Relaxed structures from a DFT study of interstitial In in InGaZnO4 (P2/m)

They can include metastable forms and reference structures, such as a clean host or a free molecule. Learned potentials proposed many of the starting structures, and made any amorphous part.

A periodic cell (Ga24In25O96Zn24, charge +3), relaxed in HSE06:
169
Lattice="-9.4983 3.2922 -8.6329 -2.0037 -9.8765 8.6329 -7.7547 6.5843 8.6329" pbc="T T T"
O -11.461 4.957 -5.479
O -8.587 3.296 -5.359
In -7.602 1.65 -4.388
In -10.505 3.305 -4.441
In -10.501 0 -4.318
O -12.369 3.291 -3.358
O -6.66 0.016 -3.32
O -9.555 1.673 -3.262
O -9.555 -1.614 -3.164
Ga -9.54 1.629 -1.413
Zn -12.488 3.296 -1.423
Zn -6.679 3.297 -1.361
Ga -9.527 4.976 -1.356
Zn -12.453 -0.004 -1.335
Zn -6.677 -0.018 -1.343
Zn -12.445 6.591 -1.348
Ga -9.542 -1.658 -1.233
Ga -3.805 1.646 -1.247
Ga -15.283 8.241 -1.242
O -10.463 -3.293 -1.067
O -4.709 -0.003 -1.075
O -10.444 0.039 -1.003
O -10.436 3.279 -0.986
O -7.705 -1.641 -0.935
O -7.751 1.649 -0.913
O -13.443 1.657 -0.929
O -13.434 4.938 -0.926
O -9.54 -4.937 0.915
O -9.531 -1.686 0.896
O -3.799 -1.651 0.931
O -3.804 1.647 0.913
O -15.313 4.928 0.926
O -15.286 8.221 0.94
O -12.544 -3.283 1.022
O -12.58 0 1.017
O -6.749 -0.023 0.99
O -6.764 3.324 0.991
O -9.497 5.044 0.956
O -12.537 6.583 1.049
O -6.795 -3.29 1.072
O -1.04 0.001 1.064
O -9.491 1.596 1.118
Ga -7.572 1.642 1.118
O -12.632 3.3 1.054
Ga -7.699 -4.938 1.245
Ga -13.474 -1.657 1.238
Ga -7.69 -1.648 1.23
Ga -1.962 -1.635 1.23
Zn -10.635 -0.126 1.188
In -10.597 3.364 1.206
Zn -10.558 -6.587 1.287
Zn -10.572 -3.316 1.32
Zn -4.827 -3.275 1.34
Zn -4.786 -0.002 1.325
Ga -13.502 1.619 1.259
Ga -13.494 4.984 1.274
Zn -16.304 6.588 1.332
Zn -9.519 1.503 3.134
O -7.59 1.649 3.11
O -7.702 -4.935 3.189
O -1.949 -1.678 3.162
O -13.46 -1.635 3.176
O -7.72 -1.597 3.187
O -10.635 -0.053 3.229
O -13.449 1.651 3.189
O -13.444 4.932 3.204
O -7.701 4.92 3.201
O -13.43 8.221 3.187
O -10.614 -3.291 3.299
O -4.844 -3.309 3.317
O -4.844 -0.001 3.307
O -10.565 3.222 3.305
O -4.862 3.299 3.309
O -16.366 6.569 3.304
O -10.598 6.559 3.337
O -16.388 3.294 3.355
In -6.754 -6.584 4.315
In -9.622 -4.936 4.279
In -12.516 -3.281 4.277
In -6.76 -3.287 4.29
In -3.876 -1.651 4.29
In -15.38 -1.646 4.315
In -9.646 -1.637 4.283
In -12.503 0.006 4.302
In -6.746 0.016 4.294
In -15.385 1.637 4.347
In -3.874 1.655 4.283
In -12.513 3.277 4.336
In -6.756 3.286 4.328
In -15.383 4.943 4.34
In -9.613 4.929 4.347
In -12.498 6.579 4.34
In -3.902 -4.942 4.385
O -8.669 -6.588 5.301
O -14.399 -3.298 5.305
O -8.66 -3.267 5.293
O -2.893 -3.276 5.326
O -14.396 -0.007 5.32
O -8.694 0.07 5.325
O -14.414 3.293 5.323
O -5.805 -8.234 5.441
O -2.917 -6.588 5.356
O -11.57 -4.955 5.394
O -5.828 -4.929 5.444
O -11.558 -1.628 5.429
O -5.814 -1.639 5.426
O -5.81 1.641 5.441
O -8.623 3.346 5.402
O -11.539 4.889 5.443
O -17.296 1.627 5.476
O -11.668 1.644 5.52
Zn -9.739 1.789 5.496
Zn -2.949 -6.582 7.343
Zn -8.676 -3.364 7.266
Zn -14.467 -0.004 7.301
Zn -14.473 3.295 7.304
Zn -8.687 6.608 7.31
Ga -5.813 -4.947 7.388
Ga -11.607 -1.666 7.365
Ga -5.764 -1.692 7.356
In -8.662 -0.072 7.424
Ga -17.302 1.642 7.423
Ga -5.757 1.673 7.372
Zn -8.623 3.418 7.441
Ga -11.568 4.94 7.4
Ga -11.686 1.65 7.512
O -9.768 1.696 7.512
O -6.721 -6.589 7.572
O -12.475 -3.31 7.577
O -6.721 -3.29 7.581
O -18.217 -0.009 7.608
O -12.495 -0.031 7.639
O -6.627 -0.008 7.577
O -12.51 3.315 7.64
O -6.678 3.292 7.613
O -3.968 -8.232 7.715
O -9.729 -4.953 7.686
O -3.972 -4.929 7.69
O -9.762 -1.752 7.674
O -15.454 -1.652 7.717
O -15.454 1.645 7.717
O -9.728 4.978 7.734
O -5.809 -4.933 9.546
O -11.507 1.643 9.543
O -11.534 -1.632 9.577
O -5.824 -1.646 9.557
O -8.823 0.013 9.616
O -8.814 3.253 9.633
O -8.787 -3.274 9.686
O -14.541 0.005 9.691
Ga -3.96 -8.227 9.839
Ga -9.656 -4.918 9.898
Ga -15.449 -1.637 9.876
Zn -6.795 -6.581 9.962
Zn -6.814 -3.299 9.978
Zn -12.587 -3.22 9.997
Ga -9.732 -1.684 9.986
Zn -12.58 -0.005 9.991
Ga -9.719 1.663 10.044
Zn -6.77 -0.004 10.053
O -9.692 -1.63 11.869
O -9.704 1.62 11.892
O -6.863 -3.286 11.957
O -12.593 0.003 11.962
In -8.746 -3.304 12.985
In -11.64 -1.648 12.984
In -8.754 -0.013 13.071
O -10.648 -3.293 13.964
O -7.802 -4.949 14.087

A periodic cell (Ga24In25O96Zn24, charge +3), relaxed in DD-r2SCAN (24.7% exact exchange):
169
Lattice="-9.4467 3.2725 -8.5453 -1.9887 -9.8174 8.5453 -7.7065 6.545 8.5453" pbc="T T T"
O -11.395 4.929 -5.424
O -8.538 3.277 -5.306
In -10.444 3.284 -4.394
In -10.442 0 -4.272
In -7.56 1.64 -4.342
O -6.622 0.017 -3.282
O -12.297 3.271 -3.318
O -9.5 1.663 -3.225
O -9.501 -1.604 -3.128
Ga -9.484 1.619 -1.389
Zn -12.409 3.275 -1.397
Zn -12.378 -0.004 -1.31
Zn -6.636 -0.017 -1.321
Zn -6.638 3.277 -1.337
Ga -9.475 4.943 -1.33
Zn -12.371 6.551 -1.322
Ga -9.489 -1.647 -1.214
Ga -3.784 1.636 -1.228
Ga -15.197 8.191 -1.221
O -10.402 -3.273 -1.051
O -4.681 -0.002 -1.058
O -10.384 0.039 -0.99
O -10.375 3.258 -0.972
O -7.663 -1.63 -0.924
O -13.366 1.648 -0.917
O -7.705 1.639 -0.906
O -13.356 4.906 -0.911
O -9.483 -4.907 0.91
O -9.474 -1.675 0.893
O -3.774 -1.643 0.925
O -3.779 1.638 0.907
O -15.224 4.897 0.918
O -15.196 8.172 0.934
O -12.471 -3.263 1.011
O -12.508 0.001 1.005
O -6.709 -0.024 0.981
O -12.557 3.279 1.046
O -6.723 3.304 0.979
O -9.44 5.01 0.951
O -12.465 6.542 1.038
O -6.756 -3.27 1.059
O -1.034 0.001 1.052
O -9.43 1.582 1.104
Ga -7.523 1.632 1.105
Ga -7.653 -4.909 1.229
Ga -13.393 -1.646 1.222
Ga -7.643 -1.638 1.214
Ga -1.948 -1.625 1.215
Zn -10.575 -0.125 1.174
Ga -13.423 1.61 1.241
In -10.534 3.339 1.205
Zn -10.498 -6.548 1.269
Zn -10.512 -3.296 1.3
Zn -4.801 -3.256 1.323
Zn -4.758 -0.003 1.304
Ga -13.414 4.952 1.254
Zn -16.212 6.548 1.312
O -1.936 -1.669 3.129
O -13.381 -1.626 3.143
Zn -9.451 1.477 3.108
O -7.538 1.641 3.076
O -7.656 -4.905 3.156
O -7.673 -1.587 3.154
O -10.578 -0.054 3.194
O -13.373 1.641 3.155
O -13.364 4.9 3.17
O -7.654 4.891 3.166
O -13.349 8.171 3.153
O -10.552 -3.272 3.264
O -4.814 -3.289 3.284
O -4.813 -0.002 3.271
O -10.495 3.187 3.288
O -16.293 3.273 3.32
O -4.831 3.28 3.274
O -16.27 6.528 3.268
O -10.534 6.517 3.3
In -9.565 -4.906 4.239
In -12.441 -3.262 4.238
In -6.719 -3.266 4.249
In -9.59 -1.628 4.24
In -3.85 -1.641 4.25
In -3.848 1.645 4.241
In -6.713 -6.545 4.273
In -3.877 -4.913 4.344
In -15.289 -1.636 4.273
In -12.432 0.005 4.261
In -6.702 0.016 4.251
In -15.295 1.627 4.305
In -12.442 3.256 4.296
In -6.712 3.268 4.285
In -15.293 4.913 4.297
In -9.553 4.9 4.307
In -12.424 6.538 4.298
O -8.609 -3.245 5.247
O -8.617 -6.548 5.253
O -2.899 -6.55 5.308
O -11.501 -4.925 5.345
O -14.313 -3.279 5.259
O -2.874 -3.256 5.279
O -14.313 -0.008 5.273
O -8.648 0.085 5.259
O -14.331 3.274 5.275
O -5.77 -8.185 5.39
O -5.794 -4.899 5.393
O -11.49 -1.619 5.381
O -5.779 -1.628 5.377
O -17.195 1.616 5.425
O -5.771 1.632 5.391
Zn -9.692 1.795 5.439
O -8.566 3.326 5.352
O -11.47 4.859 5.393
O -11.606 1.631 5.471
Zn -8.621 -3.343 7.207
Zn -14.379 -0.004 7.238
Zn -14.386 3.276 7.243
Zn -8.632 6.569 7.247
Zn -2.928 -6.542 7.278
Ga -5.779 -4.917 7.32
Ga -11.539 -1.657 7.302
Ga -5.729 -1.68 7.293
In -8.609 -0.067 7.342
Ga -5.72 1.662 7.306
Ga -11.5 4.91 7.333
Ga -17.201 1.632 7.354
Ga -11.621 1.64 7.442
O -9.713 1.69 7.443
Zn -8.569 3.397 7.373
O -6.678 -6.55 7.501
O -12.4 -3.293 7.51
O -6.679 -3.27 7.509
O -18.108 -0.01 7.536
O -6.587 -0.007 7.501
O -6.636 3.271 7.541
O -3.943 -8.183 7.637
O -9.671 -4.924 7.612
O -3.948 -4.899 7.612
O -9.703 -1.738 7.596
O -15.362 -1.643 7.641
O -12.42 -0.032 7.568
O -15.364 1.635 7.639
O -12.435 3.296 7.566
O -9.669 4.947 7.654
O -5.77 -4.903 9.451
O -11.461 -1.622 9.48
O -5.787 -1.634 9.458
O -8.768 0.014 9.519
O -11.438 1.634 9.452
O -8.76 3.233 9.537
O -8.732 -3.253 9.582
O -14.454 0.004 9.591
Ga -3.931 -8.177 9.738
Ga -9.593 -4.888 9.79
Ga -15.353 -1.628 9.772
Zn -6.753 -6.541 9.854
Zn -6.772 -3.279 9.869
Zn -12.511 -3.202 9.885
Ga -9.668 -1.671 9.877
Zn -12.505 -0.005 9.884
Zn -6.734 -0.003 9.944
Ga -9.659 1.653 9.936
O -9.631 -1.62 11.747
O -6.819 -3.266 11.833
O -12.515 0.003 11.839
O -9.643 1.609 11.772
In -8.691 -3.284 12.854
In -11.567 -1.639 12.853
In -8.699 -0.012 12.94
O -10.581 -3.273 13.828
O -7.751 -4.919 13.949

A periodic cell (Ga24In25O96Zn24, charge +3), relaxed in r2SCAN:
169
Lattice="-9.5138 3.2959 -8.5977 -2.0024 -9.8877 8.5977 -7.7605 6.5918 8.5977" pbc="T T T"
O -11.476 4.965 -5.457
O -8.599 3.302 -5.344
In -7.614 1.652 -4.368
In -10.518 3.309 -4.416
In -10.516 0 -4.298
O -6.671 0.017 -3.295
O -12.385 3.295 -3.331
O -9.567 1.675 -3.243
O -9.567 -1.617 -3.146
Ga -9.553 1.63 -1.394
Zn -12.502 3.299 -1.401
Zn -12.466 -0.006 -1.315
Zn -6.684 -0.017 -1.327
Zn -6.684 3.299 -1.343
Ga -9.54 4.984 -1.328
Zn -12.461 6.601 -1.327
Ga -9.556 -1.66 -1.22
Ga -3.81 1.646 -1.232
Ga -15.306 8.252 -1.226
O -10.481 -3.297 -1.054
O -4.719 -0.003 -1.059
O -10.462 0.038 -0.991
O -10.454 3.281 -0.981
O -7.714 -1.642 -0.926
O -7.758 1.65 -0.911
O -13.457 1.657 -0.92
O -13.449 4.945 -0.916
O -9.554 -4.942 0.914
O -9.543 -1.688 0.897
O -3.804 -1.654 0.928
O -3.807 1.648 0.911
O -15.335 4.934 0.921
O -9.507 5.055 0.938
O -15.307 8.232 0.937
O -12.553 -3.288 1.012
O -12.591 -0.001 1.007
O -6.75 -0.024 0.982
O -12.65 3.303 1.043
O -6.764 3.324 0.98
O -12.549 6.592 1.037
O -6.798 -3.294 1.061
O -1.036 0.001 1.055
O -9.499 1.59 1.112
Ga -7.577 1.643 1.113
Ga -7.707 -4.943 1.234
Ga -13.486 -1.661 1.227
Ga -7.696 -1.65 1.218
Ga -1.962 -1.636 1.221
Zn -10.648 -0.127 1.18
Ga -13.516 1.619 1.245
In -10.61 3.366 1.206
Zn -10.572 -6.593 1.276
Zn -10.586 -3.32 1.306
Zn -4.834 -3.279 1.328
Zn -4.79 -0.003 1.31
Ga -13.51 4.991 1.258
Zn -16.326 6.598 1.317
O -1.951 -1.68 3.148
Zn -9.528 1.497 3.135
O -7.6 1.652 3.096
O -7.711 -4.941 3.174
O -13.474 -1.638 3.161
O -7.726 -1.6 3.169
O -10.65 -0.053 3.208
O -13.465 1.652 3.173
O -13.46 4.937 3.187
O -7.712 4.924 3.18
O -13.444 8.23 3.17
O -10.626 -3.295 3.279
O -4.847 -3.313 3.297
O -4.847 -0.001 3.285
O -10.573 3.22 3.302
O -16.406 3.296 3.332
O -4.866 3.303 3.287
O -16.384 6.576 3.281
O -10.61 6.563 3.313
In -6.76 -6.592 4.3
In -9.632 -4.941 4.268
In -12.528 -3.284 4.269
In -6.766 -3.29 4.275
In -3.878 -1.653 4.277
In -15.397 -1.648 4.3
In -9.656 -1.64 4.264
In -12.517 0.005 4.288
In -6.749 0.015 4.278
In -15.402 1.639 4.33
In -3.876 1.657 4.269
In -12.529 3.281 4.322
In -6.761 3.291 4.311
In -15.4 4.948 4.322
In -9.622 4.935 4.335
In -12.512 6.586 4.325
In -3.903 -4.948 4.369
O -8.677 -6.596 5.292
O -2.919 -6.598 5.345
O -14.416 -3.301 5.298
O -8.669 -3.268 5.287
O -2.894 -3.28 5.318
O -14.412 -0.007 5.312
O -8.705 0.075 5.298
O -14.431 3.297 5.314
O -5.809 -8.243 5.426
O -11.58 -4.959 5.384
O -5.834 -4.935 5.429
O -11.566 -1.628 5.419
O -5.818 -1.642 5.413
O -5.813 1.644 5.426
O -8.628 3.348 5.391
O -11.552 4.896 5.43
O -17.316 1.627 5.458
O -11.678 1.643 5.503
Zn -9.75 1.798 5.465
Zn -2.948 -6.59 7.324
Zn -8.678 -3.368 7.253
Ga -5.769 -1.695 7.341
Zn -14.483 -0.002 7.285
Zn -14.488 3.299 7.289
Zn -8.692 6.616 7.293
Ga -5.819 -4.955 7.368
Ga -11.622 -1.665 7.353
In -8.669 -0.07 7.393
Ga -17.324 1.644 7.4
Ga -5.762 1.677 7.354
Zn -8.63 3.423 7.419
Ga -11.582 4.945 7.382
Ga -11.701 1.653 7.486
O -9.779 1.706 7.487
O -6.728 -6.598 7.553
O -12.495 -3.311 7.557
O -6.729 -3.296 7.563
O -18.241 -0.008 7.587
O -12.514 -0.028 7.619
O -6.628 -0.008 7.556
O -12.528 3.319 7.617
O -6.688 3.297 7.592
O -3.966 -8.242 7.685
O -9.73 -4.959 7.661
O -3.971 -4.937 7.662
O -9.771 -1.759 7.661
O -15.469 -1.651 7.689
O -15.471 1.648 7.688
O -9.735 4.984 7.703
O -5.811 -4.941 9.508
O -11.551 -1.633 9.536
O -5.829 -1.649 9.515
O -11.521 1.646 9.51
O -8.785 -3.281 9.64
O -14.552 0.006 9.644
O -8.824 0.015 9.58
O -8.817 3.258 9.591
Ga -3.957 -8.236 9.797
Ga -9.658 -4.927 9.844
Ga -15.462 -1.637 9.829
Zn -6.798 -6.59 9.912
Zn -6.817 -3.305 9.927
Zn -12.603 -3.224 9.944
Ga -9.738 -1.688 9.927
Zn -12.594 -0.003 9.942
Zn -6.776 -0.004 10
Ga -9.725 1.666 9.993
O -9.7 -1.633 11.812
O -9.712 1.621 11.843
O -6.865 -3.291 11.899
O -12.604 0.004 11.905
In -8.753 -3.308 12.927
In -11.648 -1.651 12.928
In -8.76 -0.013 13.015
O -10.655 -3.297 13.918
O -7.807 -4.954 14.036
